Relaxed structures from a DFT study of these cases:
- tetrakis(dimethylamido)hafnium adsorbed on a full inhibitor layer of pyridine (bound by pyridine + H* → C5H6N*; 1.4 per nm²) on amorphous TiO2 with 4.1 OH per nm²
- the reaction O-H* + Hf(NMe2)4 → O-Hf(NMe2)3* + HNMe2 (Hf(NMe2)4 = tetrakis(dimethylamido)hafnium) at a full inhibitor layer of pyridine (bound by pyridine + H* → C5H6N*; 1.4 per nm²) on amorphous TiO2 with 4.1 OH per nm²
- the reaction [C5H5N]H* + Hf(NMe2)4 → [C5H5N]Hf(NMe2)3* + HNMe2 (Hf(NMe2)4 = tetrakis(dimethylamido)hafnium) at a full inhibitor layer of pyridine (bound by pyridine + H* → C5H6N*; 1.4 per nm²) on amorphous TiO2 with 4.1 OH per nm²
- tetrakis(dimethylamido)hafnium adsorbed on a full inhibitor layer of pyridine (bound by pyridine + H* → C5H6N*; 1.4 per nm²), less one molecule per cell, on amorphous TiO2 with 4.1 OH per nm²
- the reaction O-H* + Hf(NMe2)4 → O-Hf(NMe2)3* + HNMe2 (Hf(NMe2)4 = tetrakis(dimethylamido)hafnium) at a full inhibitor layer of pyridine (bound by pyridine + H* → C5H6N*; 1.4 per nm²), less one molecule per cell, on amorphous TiO2 with 4.1 OH per nm²
- the reaction [C5H5N]H* + Hf(NMe2)4 → [C5H5N]Hf(NMe2)3* + HNMe2 (Hf(NMe2)4 = tetrakis(dimethylamido)hafnium) at a full inhibitor layer of pyridine (bound by pyridine + H* → C5H6N*; 1.4 per nm²), less one molecule per cell, on amorphous TiO2 with 4.1 OH per nm²

They can include metastable forms and reference structures, such as a clean host or a free molecule. Learned potentials proposed many of the starting structures, and made any amorphous part.

A slab (C18H40HfN6O75Ti36), relaxed in r2SCAN+rVV10 with the first 47 atoms held:
176
Lattice="13 0 0 -6.5 11.2583 0 0 0 32.5" pbc="T T F"
O 7.145 3.862 6
O -3.152 5.491 6.403
O 4.19 3.112 6.476
O 3.922 0.177 6.751
Ti 8.773 4.061 6.781
O -2.293 8.465 6.923
O 9.6 2.466 7.042
Ti 5.65 3.967 7.07
Ti -2.344 6.75 7.476
Ti 3.905 1.723 7.724
O 5.365 5.664 7.66
Ti -2.189 10.043 7.885
O -0.652 6.258 7.987
Ti 9.406 1.253 8.396
O 8.118 4.448 8.43
O 4.618 8.38 8.356
O 4.009 11.092 8.418
O 5.609 2.754 8.466
O 7.615 0.843 8.588
O 2.293 1.978 8.579
O -0.467 9.516 8.633
O -3.709 9.711 8.83
Ti 5.281 6.845 9.042
O 4.681 0.531 9.054
O -3.212 6.684 9.059
O 7.301 7.459 9.077
O 1.489 4.777 9.332
O 6.505 10.214 9.358
Ti 4.756 9.804 9.48
Ti 6.247 1.338 9.596
Ti 8.244 5.801 9.605
Ti 0.101 5.889 9.558
Ti -5.105 9.102 9.731
O 9.809 2.031 9.945
O 3.756 6.204 9.909
Ti 1.299 1.832 10.098
Ti 0.307 9.35 10.187
O 2.165 9.78 10.227
O -0.526 1.768 10.281
O 6.402 5.481 10.282
O 0.693 7.411 10.531
Ti 2.87 4.807 10.566
O -1.097 5.112 10.661
O 4.293 3.589 10.766
O 5.373 8.192 10.752
O -0.17 11.157 10.923
O 1.778 0.325 10.963
O 6.777 2.574 11.083
Ti 10.992 1.417 11.197
O 8.89 5.044 11.156
O 1.789 3.084 11.33
O -1.364 8.98 11.328
O 4.39 10.719 11.262
Ti 5.803 4.269 11.449
O -4.417 8.743 11.437
Ti -2.457 4.95 11.822
Ti 2.693 10.087 11.963
O 10.688 3.066 12.122
O 1.989 5.454 12.126
O 8.789 0.709 12.163
Ti 1.497 7.267 12.342
Ti -2.867 8.578 12.317
O 4.699 5.605 12.391
Ti 5.083 7.531 12.377
O 3.139 8.137 12.399
O 0.943 9.38 12.427
O -2.456 6.772 12.516
Ti -0.716 10.401 12.644
Ti 2.197 0.14 12.718
Ti 7.481 1.818 12.659
O -2.681 10.572 12.778
O 6.83 7.002 12.963
O 11.906 1.226 13.067
Ti 1.871 3.499 13.192
O 6.342 3.926 13.336
O 6.28 0.741 13.479
O 2.27 1.723 13.525
O 5.486 8.971 13.52
O -5.539 10.395 13.602
Ti -1.443 2.993 13.846
O -2.23 4.746 13.767
O 0.572 6.997 13.826
O 0.287 3.586 14.015
Ti 7.34 8.396 13.955
O 3.483 10.492 14.04
Ti 5.461 10.854 13.982
O 8.373 2.587 14.138
O -3.737 8.211 14.061
O -1.055 9.243 14.139
Ti 4.793 4.965 14.211
O 3.239 4.091 14.273
Ti -2.941 6.411 14.397
O 4.463 6.694 14.736
H 7.155 0.35 14.989
Ti 7.487 4.141 15.048
O 8.504 5.609 15.024
Ti -0.215 8.055 15.157
O 10.782 2.474 15.369
O -1.671 6.822 15.531
O 1.405 8.94 15.525
H -3.93 10.108 15.625
O 5.815 11.231 15.604
O 7.86 0.352 15.665
O 5.861 4.555 15.727
O 6.874 8.14 15.679
Ti 2.765 10.072 15.661
Ti 9.082 1.883 15.79
H -1.583 10.868 15.894
H 0.77 0.329 16.021
C -3.692 11.105 15.97
C 4.107 0.289 16.124
Ti 5.149 7.662 16.128
N 1.777 0.66 16.234
O 4.021 9.006 16.494
C 4.331 1.589 16.556
C 1.968 1.924 16.634
O 8.187 3.196 16.558
H 0.634 6.106 16.553
H 10.897 0.32 16.667
H 5.34 1.966 16.676
H 2.296 6.706 16.703
O 9.924 0.383 16.807
C 3.244 2.416 16.816
H 1.077 2.522 16.771
H -3.077 8.23 16.935
H 3.387 3.443 17.124
O -0.567 8.462 17.119
H -0.574 4.595 17.177
H 1.883 5.06 17.203
C 1.522 6.102 17.197
H 5.595 5.698 17.295
H 0.134 9.103 17.307
H -1.092 2.198 17.479
O 5.267 6.573 17.573
H -4.603 8.481 17.825
C -3.515 8.585 17.866
C -1.188 4.266 18.006
H -3.263 9.636 17.993
C -1.484 2.923 18.178
N 1.221 6.571 18.53
H -1.475 10.416 18.581
H 0.077 11.247 18.703
N -1.634 5.222 18.834
H -3.283 6.884 18.897
H 3.235 7.032 18.991
N -2.945 7.836 19.001
Hf -0.524 7.48 19.11
C 10.675 2.538 19.21
H 10.41 1.496 19.342
C -0.645 10.62 19.258
H 2.742 5.393 19.416
C 2.396 6.44 19.374
N -0.045 9.394 19.737
C -2.447 4.835 19.832
C 10.167 3.523 20.044
H 1.856 10.249 20.091
H -1.026 11.241 20.086
H -4.579 8.42 20.241
C -3.485 8.366 20.267
H 2.175 6.76 20.392
H -3.085 9.368 20.427
H -2.764 5.614 20.515
H 0.342 4.941 20.629
C 1.061 9.701 20.62
H 9.496 3.286 20.859
H 1.498 8.788 21.025
N -0.434 6.844 21.094
H -3.17 7.741 21.101
C 0.034 5.531 21.494
H 0.744 10.329 21.468
H -0.741 4.962 22.034
H -1.056 8.625 22.012
H 0.897 5.605 22.173
C -0.754 7.612 22.279
H -1.569 7.149 22.861
H 0.108 7.683 22.961

A slab (C16H33HfN5O75Ti36), relaxed in r2SCAN+rVV10 with the first 47 atoms held:
166
Lattice="13 0 0 -6.5 11.2583 0 0 0 32.5" pbc="T T F"
O 7.145 3.862 6
O -3.152 5.491 6.403
O 4.19 3.112 6.476
O 3.922 0.177 6.751
Ti 8.773 4.061 6.781
O -2.293 8.465 6.923
O 9.6 2.466 7.042
Ti 5.65 3.967 7.07
Ti -2.344 6.75 7.476
Ti 3.905 1.723 7.724
O 5.365 5.664 7.66
Ti -2.189 10.043 7.885
O -0.652 6.258 7.987
Ti 9.406 1.253 8.396
O 8.118 4.448 8.43
O 4.618 8.38 8.356
O 4.009 11.092 8.418
O 5.609 2.754 8.466
O 7.615 0.843 8.588
O 2.293 1.978 8.579
O -0.467 9.516 8.633
O -3.709 9.711 8.83
Ti 5.281 6.845 9.042
O 4.681 0.531 9.054
O -3.212 6.684 9.059
O 7.301 7.459 9.077
O 1.489 4.777 9.332
O 6.505 10.214 9.358
Ti 4.756 9.804 9.48
Ti 6.247 1.338 9.596
Ti 8.244 5.801 9.605
Ti 0.101 5.889 9.558
Ti -5.105 9.102 9.731
O 9.809 2.031 9.945
O 3.756 6.204 9.909
Ti 1.299 1.832 10.098
Ti 0.307 9.35 10.187
O 2.165 9.78 10.227
O -0.526 1.768 10.281
O 6.402 5.481 10.282
O 0.693 7.411 10.531
Ti 2.87 4.807 10.566
O -1.097 5.112 10.661
O 4.293 3.589 10.766
O 5.373 8.192 10.752
O -0.17 11.157 10.923
O 1.778 0.325 10.963
O 6.78 2.575 11.072
Ti 10.992 1.424 11.206
O 8.902 5.052 11.157
O 1.794 3.079 11.337
O -1.375 8.98 11.315
O 4.392 10.723 11.268
Ti 5.805 4.265 11.444
O -4.412 8.737 11.435
Ti -2.448 4.954 11.836
Ti 2.689 10.083 11.968
O 10.686 3.073 12.141
O 1.992 5.455 12.124
O 8.785 0.706 12.154
Ti 1.49 7.261 12.325
Ti -2.864 8.579 12.322
O 4.701 5.594 12.393
Ti 5.076 7.522 12.372
O 3.135 8.133 12.394
O 0.933 9.39 12.417
O -2.452 6.773 12.539
Ti 7.481 1.817 12.649
Ti -0.732 10.427 12.62
Ti 2.177 0.129 12.725
O -2.691 10.582 12.764
O 6.826 6.99 12.966
O 11.884 1.229 13.086
Ti 1.864 3.476 13.198
O 6.349 3.907 13.331
O 6.272 0.749 13.472
O 5.472 8.945 13.529
O 2.241 1.702 13.551
O -5.556 10.374 13.601
O -2.213 4.757 13.79
O 0.491 6.981 13.758
Ti -1.457 2.994 13.882
O 0.279 3.578 14.014
Ti 7.331 8.379 13.965
O 3.472 10.481 14.033
Ti 5.437 10.833 13.962
O 8.392 2.566 14.121
O -3.749 8.197 14.067
O -1.083 9.253 14.096
Ti 4.792 4.948 14.207
O 3.24 4.07 14.27
Ti -2.931 6.42 14.422
O 4.442 6.668 14.743
H 7.144 0.3 14.973
Ti 7.487 4.112 15.03
O 8.518 5.572 15.018
Ti -0.229 8.078 15.087
O 10.774 2.49 15.422
O 1.481 8.828 15.393
O -1.65 6.886 15.546
O 5.762 11.171 15.596
O 7.843 0.283 15.655
O 5.866 4.547 15.722
O 6.868 8.105 15.692
Ti 2.765 10.021 15.658
Ti 9.076 1.839 15.772
H -4.086 9.856 16.024
H 0.631 0.168 16.11
Ti 5.139 7.631 16.132
H -1.729 10.625 16.247
C -3.834 10.887 16.238
C 3.966 0.077 16.367
N 1.644 0.487 16.353
H 1.168 6.359 16.365
O 8.146 3.132 16.541
O 4.036 8.984 16.5
C 4.194 1.422 16.633
C 1.839 1.789 16.598
H 0.946 2.401 16.621
H 10.89 0.329 16.665
H 5.207 1.8 16.725
O 9.914 0.368 16.787
C 3.115 2.287 16.765
H 2.732 5.713 16.813
H 0.138 9.592 16.943
H 3.261 3.342 16.953
O -0.485 8.852 17.021
H 1.255 4.746 17.058
C 1.68 5.761 17.125
H 5.507 5.648 17.27
O 5.224 6.529 17.581
H 7.803 5.352 18.048
H 9.849 3.935 18.166
C 8.777 5.801 18.192
H 8.047 7.827 18.219
C 9.913 5.009 18.263
C -4.09 7.18 18.293
H 8.051 0.492 18.422
C -1.858 5.621 18.426
H -0.94 5.046 18.464
N 1.538 6.321 18.453
N -1.723 6.95 18.533
C -2.825 7.711 18.461
H -2.669 8.782 18.527
H -0.084 11.08 18.556
Hf 0.364 7.933 18.783
N 1.462 9.685 18.897
H 3.486 10.3 18.991
C 0.929 11.032 18.971
H 3.397 5.621 19.159
C 2.332 5.587 19.421
H 3.201 8.607 19.398
H 2.027 4.528 19.462
C 2.79 9.616 19.492
H 7.371 0.135 20.01
H 2.208 6.013 20.417
H 2.764 9.88 20.561
H -0.403 5.79 20.709
N 0.022 7.856 20.801
H 0.432 9.839 21.342
C -0.479 6.633 21.399
H -1.533 6.718 21.708
C 0.037 8.923 21.777
H -0.97 9.136 22.168
H 0.104 6.369 22.294
H 0.664 8.661 22.642

A slab (C13H35HfN5O75Ti36), relaxed in r2SCAN+rVV10 with the first 47 atoms held:
165
Lattice="13 0 0 -6.5 11.2583 0 0 0 30" pbc="T T F"
O 7.145 3.862 6
O -3.152 5.491 6.403
O 4.19 3.112 6.476
O 3.922 0.177 6.751
Ti 8.773 4.061 6.781
O -2.293 8.465 6.923
O 9.6 2.466 7.042
Ti 5.65 3.967 7.07
Ti -2.344 6.75 7.475
Ti 3.905 1.723 7.724
O 5.365 5.664 7.66
Ti -2.189 10.043 7.885
O -0.652 6.258 7.987
Ti 9.406 1.253 8.396
O 8.118 4.448 8.43
O 4.618 8.38 8.356
O 4.009 11.092 8.418
O 5.609 2.754 8.466
O 7.615 0.843 8.588
O 2.293 1.978 8.579
O -0.467 9.516 8.633
O -3.709 9.711 8.83
Ti 5.281 6.845 9.042
O 4.681 0.531 9.054
O -3.212 6.684 9.059
O 7.301 7.459 9.077
O 1.489 4.777 9.332
O 6.505 10.214 9.357
Ti 4.756 9.804 9.48
Ti 6.247 1.338 9.596
Ti 8.244 5.801 9.605
Ti 0.101 5.889 9.558
Ti -5.105 9.102 9.731
O 9.809 2.031 9.945
O 3.756 6.204 9.909
Ti 1.299 1.832 10.098
Ti 0.307 9.35 10.187
O 2.165 9.78 10.227
O -0.526 1.768 10.281
O 6.402 5.481 10.282
O 0.693 7.411 10.531
Ti 2.87 4.807 10.566
O -1.097 5.112 10.661
O 4.293 3.589 10.766
O 5.373 8.192 10.752
O -0.17 11.157 10.923
O 1.778 0.325 10.963
O 6.769 2.567 11.089
Ti 10.989 1.438 11.209
O 8.897 5.054 11.16
O 1.816 3.08 11.332
O -1.383 8.982 11.274
O 4.395 10.726 11.274
Ti 5.806 4.259 11.443
O -4.387 8.794 11.436
Ti -2.456 4.974 11.842
Ti 2.686 10.13 11.947
O 8.781 0.722 12.138
O 10.661 3.086 12.143
O 1.959 5.508 12.105
Ti 1.516 7.297 12.279
O 3.13 8.118 12.342
Ti -2.827 8.584 12.341
O 4.675 5.582 12.371
Ti 5.074 7.505 12.361
O 0.957 9.315 12.433
O -2.476 6.776 12.538
Ti 2.16 0.051 12.71
Ti 7.438 1.787 12.67
Ti -0.719 10.31 12.699
O -2.689 10.594 12.789
O 6.803 6.978 12.951
O 11.889 1.239 13.076
Ti 1.877 3.366 13.19
O 6.305 3.887 13.328
O 6.301 0.667 13.522
O 5.424 8.927 13.531
O 2.167 1.621 13.575
O -5.589 10.328 13.603
O -2.19 4.792 13.806
Ti -1.462 3.01 13.854
O 0.273 3.648 13.924
O 0.498 6.874 13.86
O -1.15 9.012 13.933
Ti 5.434 10.825 13.941
H 0.391 5.919 14.001
Ti 7.282 8.347 13.997
O 3.432 10.503 13.996
O 8.352 2.577 14.13
O -3.81 8.2 14.067
O 3.232 4.012 14.238
Ti 4.748 4.95 14.19
Ti -3.008 6.454 14.435
O 4.332 6.666 14.687
O 8.45 5.607 14.926
H 7.14 0.407 15.015
Ti 7.437 4.137 15.022
O 10.785 2.497 15.389
Ti -0.224 8.124 15.399
O 1.287 9.09 15.427
Ti 2.742 10.157 15.632
O 5.731 11.132 15.574
O 7.841 0.417 15.7
O 5.824 4.596 15.698
O -1.886 6.897 15.731
O 6.749 8.028 15.691
H -3.719 10.117 15.744
Ti 9.073 1.933 15.802
H -0.329 5.025 15.927
H 1.443 5.188 15.851
H 4.936 0.071 15.989
H 0.728 0.059 16.094
Ti 5.003 7.624 16.102
C -3.676 11.147 16.076
C 4.013 0.576 16.229
N 1.664 0.508 16.329
O 3.913 9.013 16.431
O 8.157 3.251 16.537
C 0.55 5.374 16.467
H 10.88 0.366 16.711
C 1.606 1.784 16.736
C 3.986 1.892 16.669
O 9.903 0.415 16.795
H 4.906 2.454 16.783
N 0.434 6.78 16.802
H 0.611 2.191 16.869
C 2.765 2.502 16.939
O -1.126 9.074 16.851
H -2.529 4.476 17.155
H 2.51 6.859 17.208
H 2.71 3.531 17.265
H 0.637 4.77 17.379
H 5.404 5.72 17.446
H 7.557 6.422 17.444
H -0.639 9.733 17.355
O 4.949 6.568 17.567
H -5.051 8.974 17.619
C 1.555 7.131 17.667
H -1.235 3.451 17.779
H 1.58 8.197 17.884
Hf -1.708 7.192 17.966
C -2.016 4.174 18.074
N -3.734 7.41 18.192
H 8.716 5.385 18.283
C 8.261 6.375 18.284
C -4.308 8.724 18.391
H -3.527 9.491 18.38
H 1.485 6.591 18.621
H 10.253 3.623 18.687
N -1.468 5.312 18.77
H 0.439 9.618 18.901
H 7.671 6.476 19.209
H -4.821 8.789 19.364
H 0.125 4.223 19.639
N -1.06 8.292 19.581
C -0.189 9.422 19.775
C -0.706 4.895 19.921
H -0.751 10.345 20.003
H -0.279 5.756 20.435
H -1.326 4.336 20.639
H 0.506 9.263 20.613
H -2.48 7.185 20.683
C -1.8 8.03 20.809
H -2.402 8.902 21.108
H -1.123 7.797 21.644

A slab (C13H35HfN5O75Ti36), relaxed in r2SCAN+rVV10 with the first 47 atoms held:
165
Lattice="13 0 0 -6.5 11.2583 0 0 0 30" pbc="T T F"
O 7.145 3.862 6
O -3.152 5.491 6.403
O 4.19 3.112 6.476
O 3.922 0.177 6.751
Ti 8.773 4.061 6.781
O -2.293 8.465 6.923
O 9.6 2.466 7.042
Ti 5.65 3.967 7.07
Ti -2.344 6.75 7.475
Ti 3.905 1.723 7.724
O 5.365 5.664 7.66
Ti -2.189 10.043 7.885
O -0.652 6.258 7.987
Ti 9.406 1.253 8.396
O 8.118 4.448 8.43
O 4.618 8.38 8.356
O 4.009 11.092 8.418
O 5.609 2.754 8.466
O 7.615 0.843 8.588
O 2.293 1.978 8.579
O -0.467 9.516 8.633
O -3.709 9.711 8.83
Ti 5.281 6.845 9.042
O 4.681 0.531 9.054
O -3.212 6.684 9.059
O 7.301 7.459 9.077
O 1.489 4.777 9.332
O 6.505 10.214 9.357
Ti 4.756 9.804 9.48
Ti 6.247 1.338 9.596
Ti 8.244 5.801 9.605
Ti 0.101 5.889 9.558
Ti -5.105 9.102 9.731
O 9.809 2.031 9.945
O 3.756 6.204 9.909
Ti 1.299 1.832 10.098
Ti 0.307 9.35 10.187
O 2.165 9.78 10.227
O -0.526 1.768 10.281
O 6.402 5.481 10.282
O 0.693 7.411 10.531
Ti 2.87 4.807 10.566
O -1.097 5.112 10.661
O 4.293 3.589 10.766
O 5.373 8.192 10.752
O -0.17 11.157 10.923
O 1.778 0.325 10.963
O 6.769 2.566 11.09
Ti 10.989 1.437 11.208
O 8.897 5.054 11.16
O 1.816 3.08 11.332
O -1.383 8.984 11.277
O 4.395 10.726 11.272
Ti 5.805 4.259 11.443
O -4.39 8.79 11.436
Ti -2.456 4.974 11.841
Ti 2.686 10.127 11.946
O 8.781 0.719 12.138
O 10.66 3.085 12.143
O 1.958 5.508 12.105
Ti 1.516 7.297 12.28
O 3.13 8.117 12.342
Ti -2.831 8.584 12.34
O 4.673 5.583 12.368
Ti 5.075 7.505 12.362
O 0.958 9.314 12.433
O -2.475 6.777 12.537
Ti 2.161 0.057 12.712
Ti 7.438 1.783 12.668
Ti -0.72 10.306 12.701
O -2.691 10.591 12.792
O 6.803 6.977 12.952
O 11.893 1.24 13.074
Ti 1.878 3.371 13.191
O 6.303 3.891 13.329
O 6.301 0.665 13.521
O 5.428 8.93 13.528
O 2.173 1.627 13.577
O -5.586 10.332 13.603
O -2.188 4.793 13.804
Ti -1.461 3.01 13.852
O 0.274 3.649 13.926
O 0.502 6.874 13.862
O -1.147 9.012 13.939
Ti 5.436 10.827 13.942
H 0.39 5.92 14.003
Ti 7.284 8.35 13.993
O 3.434 10.503 13.996
O 8.349 2.577 14.128
O -3.807 8.2 14.067
O 3.23 4.019 14.241
Ti 4.749 4.953 14.189
Ti -3.005 6.453 14.434
O 4.339 6.672 14.681
O 8.452 5.606 14.922
H 7.141 0.405 15.013
Ti 7.437 4.138 15.021
O 10.784 2.497 15.385
Ti -0.222 8.126 15.404
O 1.291 9.091 15.424
Ti 2.745 10.157 15.631
O 5.73 11.134 15.574
O 7.841 0.417 15.699
O 5.824 4.597 15.698
O -1.88 6.893 15.729
O 6.754 8.034 15.688
Ti 9.071 1.933 15.8
H -3.72 10.101 15.75
H -0.295 5.02 15.928
H 1.475 5.209 15.863
H 4.938 0.049 15.982
H 0.733 0.051 16.1
Ti 5.008 7.627 16.098
C -3.673 11.133 16.077
C 4.018 0.559 16.224
N 1.669 0.498 16.33
O 3.915 9.013 16.431
O 8.156 3.251 16.535
C 0.575 5.382 16.475
H 10.881 0.369 16.709
C 1.616 1.776 16.732
C 3.996 1.877 16.656
O 9.904 0.417 16.794
H 4.919 2.437 16.766
N 0.435 6.785 16.811
H 0.623 2.188 16.864
C 2.778 2.492 16.926
O -1.119 9.071 16.858
H -2.504 4.47 17.138
H 2.727 3.523 17.246
H 2.503 6.891 17.256
H 0.665 4.778 17.387
H 5.4 5.715 17.425
H 7.551 6.415 17.442
H -0.639 9.732 17.367
O 4.949 6.564 17.557
H -5.058 8.959 17.624
C 1.536 7.152 17.695
H -1.207 3.451 17.766
H 1.544 8.219 17.908
Hf -1.705 7.186 17.967
C -1.995 4.167 18.06
H 8.724 5.367 18.247
N -3.734 7.396 18.184
C 8.267 6.356 18.271
C -4.314 8.706 18.394
H -3.537 9.478 18.39
H 1.454 6.615 18.65
H 10.273 3.606 18.664
N -1.46 5.305 18.766
H 0.399 9.644 18.916
H 7.689 6.438 19.206
H -4.828 8.76 19.367
H 0.13 4.218 19.642
N -1.073 8.285 19.587
C -0.205 9.414 19.799
C -0.706 4.885 19.921
H -0.767 10.325 20.069
H -0.286 5.745 20.443
H -1.33 4.32 20.632
H 0.512 9.233 20.614
H -2.5 7.166 20.665
C -1.815 8.004 20.809
H -2.411 8.873 21.127
H -1.14 7.749 21.64

A slab (C5H11NO75Ti36), relaxed in r2SCAN+rVV10 with the first 47 atoms held:
128
Lattice="13 0 0 -6.5 11.2583 0 0 0 25" pbc="T T F"
O 7.145 3.862 6
O -3.152 5.491 6.403
O 4.19 3.112 6.476
O 3.922 0.177 6.751
Ti 8.773 4.061 6.781
O -2.293 8.465 6.923
O 9.6 2.466 7.042
Ti 5.65 3.967 7.069
Ti -2.344 6.75 7.476
Ti 3.905 1.723 7.724
O 5.365 5.664 7.66
Ti -2.189 10.043 7.885
O -0.652 6.258 7.987
Ti 9.406 1.253 8.396
O 8.118 4.448 8.43
O 4.618 8.38 8.356
O 4.009 11.092 8.418
O 5.609 2.754 8.466
O 7.615 0.843 8.588
O 2.293 1.978 8.579
O -0.467 9.516 8.633
O -3.709 9.711 8.83
Ti 5.281 6.845 9.042
O 4.681 0.531 9.054
O -3.212 6.684 9.059
O 7.301 7.459 9.077
O 1.489 4.777 9.332
O 6.505 10.214 9.357
Ti 4.756 9.804 9.48
Ti 6.247 1.338 9.596
Ti 8.244 5.801 9.605
Ti 0.101 5.889 9.558
Ti -5.105 9.102 9.731
O 9.809 2.031 9.945
O 3.756 6.204 9.909
Ti 1.299 1.832 10.098
Ti 0.307 9.35 10.187
O 2.165 9.78 10.227
O -0.526 1.768 10.281
O 6.402 5.481 10.282
O 0.693 7.411 10.531
Ti 2.87 4.807 10.566
O -1.097 5.112 10.661
O 4.293 3.589 10.766
O 5.373 8.192 10.752
O -0.17 11.157 10.923
O 1.778 0.325 10.963
O 6.78 2.57 11.065
Ti 10.991 1.432 11.208
O 8.896 5.051 11.16
O 1.805 3.079 11.345
O -1.376 8.984 11.3
O 4.387 10.728 11.275
Ti 5.812 4.257 11.44
O -4.387 8.741 11.425
Ti -2.456 4.956 11.835
Ti 2.67 10.147 11.967
O 10.676 3.071 12.143
O 1.96 5.507 12.111
O 8.761 0.732 12.15
Ti 1.519 7.3 12.292
Ti -2.848 8.578 12.335
O 4.7 5.573 12.379
Ti 5.092 7.498 12.369
O 3.128 8.112 12.354
O 0.933 9.356 12.441
O -2.438 6.773 12.535
Ti -0.742 10.419 12.622
Ti 2.15 0.095 12.726
Ti 7.447 1.859 12.681
O -2.701 10.607 12.744
O 6.828 6.97 12.962
O 11.898 1.231 13.082
Ti 1.869 3.413 13.208
O 6.37 3.867 13.308
O 6.256 0.756 13.469
O 5.458 8.915 13.525
O 2.162 1.657 13.593
O -5.571 10.332 13.597
O -2.204 4.759 13.781
Ti -1.453 2.989 13.874
O 0.51 6.922 13.873
Ti 5.415 10.804 13.936
O 0.27 3.668 13.981
H 0.235 5.995 13.968
Ti 7.313 8.344 14.002
O -1.152 9.205 14.018
O 3.43 10.438 13.98
O 8.405 2.575 14.142
O -3.763 8.187 14.07
O 3.256 4.027 14.227
Ti 4.798 4.934 14.198
Ti -2.925 6.428 14.429
O 4.411 6.647 14.699
H 7.121 0.35 14.976
O 8.533 5.585 15.014
Ti 7.514 4.119 15.057
Ti -0.382 8.271 15.328
O 10.796 2.457 15.407
O -1.624 6.844 15.543
O 1.388 8.835 15.474
O 7.852 0.319 15.621
Ti 2.719 10.02 15.618
O 5.712 11.101 15.566
O 5.876 4.555 15.693
O 6.805 8.036 15.698
Ti 9.089 1.848 15.802
H -3.837 10.078 16.047
H 0.638 0.094 16.136
Ti 5.068 7.588 16.138
C -3.774 11.133 16.284
N 1.571 0.544 16.395
O 3.97 8.966 16.444
H -1.658 11.231 16.372
C 3.924 0.538 16.461
O 8.18 3.164 16.553
H 10.844 0.256 16.731
C 1.525 1.853 16.678
H 0.536 2.292 16.709
O 9.869 0.318 16.792
C 3.906 1.894 16.762
H 4.835 2.44 16.888
C 2.691 2.558 16.887
O -0.894 9.139 16.867
H 2.648 3.616 17.104
H 5.489 5.669 17.445
H -0.245 9.499 17.477
O 5.045 6.518 17.59
